Relaxed structures: F-43m AlP(100) on F-43m CdS(110)

10 cells of AlP(100) on 6 of CdS(110), with [02-1] along [001]; the film is strained by +1.8% and −4.0% in the plane and +1.2% along its normal. The learned potential PET-MAD placed the film on the substrate, for up to three pairs of terminations. DFT then relaxed up to 6 Å on each side of the interface, with the rest of the substrate held and the rest of the film rigid, and the same atoms of each slab alone.

The strained slab of F-43m AlP(100) alone (70 Al and 70 P atoms), relaxed in r2SCAN+rVV10:
140
Lattice="0 11.7241 0 -12.4352 0 0 0 0 33.6" pbc="T T F"
P -7.847 0.475 6.89
P -2.873 2.819 6.892
P -10.332 5.164 6.89
P -5.359 7.509 6.888
P -0.386 9.854 6.889
Al -6.467 0.041 8.557
Al -9.225 0.916 8.558
Al -1.492 2.386 8.559
Al -4.25 3.262 8.559
Al -8.952 4.732 8.558
Al -11.71 5.607 8.558
Al -3.979 7.077 8.556
Al -6.736 7.952 8.557
Al -11.441 9.42 8.556
Al -1.764 10.296 8.557
P -1.628 0.478 9.917
P -5.359 1.651 9.869
P -9.089 2.824 9.916
P -0.385 3.998 9.869
P -4.114 5.17 9.917
P -7.846 6.343 9.868
P -11.575 7.514 9.917
P -2.872 8.687 9.869
P -6.602 9.858 9.917
P -10.334 11.03 9.868
Al -3.51 1.044 11.256
Al -7.209 2.258 11.257
Al -10.97 3.389 11.256
Al -2.235 4.602 11.258
Al -5.996 5.734 11.255
Al -9.696 6.947 11.257
Al -1.022 8.079 11.256
Al -4.722 9.292 11.257
Al -8.484 10.424 11.256
Al -12.183 11.637 11.257
P -7.846 0.479 12.662
P -11.577 1.651 12.69
P -2.873 2.823 12.662
P -6.603 3.997 12.69
P -10.334 5.168 12.662
P -1.629 6.341 12.69
P -5.36 7.513 12.662
P -9.09 8.686 12.69
P -0.385 9.858 12.662
P -4.116 11.03 12.69
Al -9.712 1.064 14.019
Al -1.008 2.237 14.019
Al -4.738 3.409 14.019
Al -8.469 4.582 14.019
Al -12.199 5.754 14.019
Al -3.495 6.926 14.019
Al -7.225 8.099 14.019
Al -10.956 9.271 14.019
Al -2.251 10.444 14.019
Al -5.982 11.616 14.019
P -1.629 0.477 15.437
P -5.36 1.649 15.437
P -9.091 2.822 15.437
P -0.386 3.994 15.437
P -4.116 5.167 15.437
P -7.847 6.339 15.437
P -11.578 7.511 15.437
P -2.873 8.684 15.437
P -6.604 9.856 15.437
P -10.334 11.029 15.437
Al -3.495 1.064 16.783
Al -7.225 2.237 16.783
Al -10.956 3.409 16.783
Al -2.251 4.582 16.783
Al -5.982 5.754 16.783
Al -9.712 6.926 16.783
Al -1.008 8.099 16.783
Al -4.738 9.271 16.783
Al -8.469 10.444 16.783
Al -12.199 11.616 16.783
P -7.847 0.477 18.201
P -11.578 1.649 18.201
P -2.873 2.822 18.201
P -6.604 3.994 18.201
P -10.334 5.167 18.201
P -1.629 6.339 18.201
P -5.36 7.511 18.201
P -9.091 8.684 18.201
P -0.386 9.856 18.201
P -4.116 11.029 18.201
Al -9.712 1.064 19.547
Al -1.008 2.237 19.547
Al -4.738 3.409 19.547
Al -8.469 4.582 19.547
Al -12.199 5.754 19.547
Al -3.495 6.926 19.547
Al -7.225 8.099 19.547
Al -10.956 9.271 19.547
Al -2.251 10.444 19.547
Al -5.982 11.616 19.547
P -1.631 0.478 20.947
P -9.092 2.823 20.947
P -4.118 5.168 20.947
P -11.579 7.513 20.947
P -6.605 9.858 20.947
P -5.364 1.651 20.971
P -0.39 3.996 20.971
P -7.851 6.341 20.971
P -2.877 8.686 20.971
P -10.338 11.03 20.971
Al -3.473 1.069 22.294
Al -7.25 2.243 22.301
Al -10.934 3.413 22.294
Al -2.276 4.588 22.301
Al -5.96 5.758 22.294
Al -9.738 6.933 22.301
Al -0.985 8.103 22.294
Al -4.763 9.277 22.301
Al -8.447 10.448 22.294
Al -12.225 11.622 22.301
P -7.847 0.479 23.744
P -11.579 1.658 23.711
P -2.873 2.824 23.744
P -6.605 4.003 23.711
P -10.334 5.168 23.744
P -1.631 6.348 23.711
P -5.36 7.513 23.744
P -9.092 8.693 23.711
P -0.386 9.858 23.744
P -4.118 11.037 23.711
Al -5.831 0.326 24.995
Al -9.858 0.653 24.99
Al -0.857 2.671 24.995
Al -4.884 2.998 24.99
Al -8.318 5.015 24.995
Al -12.345 5.343 24.99
Al -3.344 7.36 24.995
Al -7.371 7.688 24.99
Al -10.805 9.705 24.995
Al -2.397 10.033 24.99
P -5.412 1.682 26.704
P -0.437 4.027 26.704
P -7.899 6.372 26.704
P -2.925 8.716 26.704
P -10.386 11.061 26.704
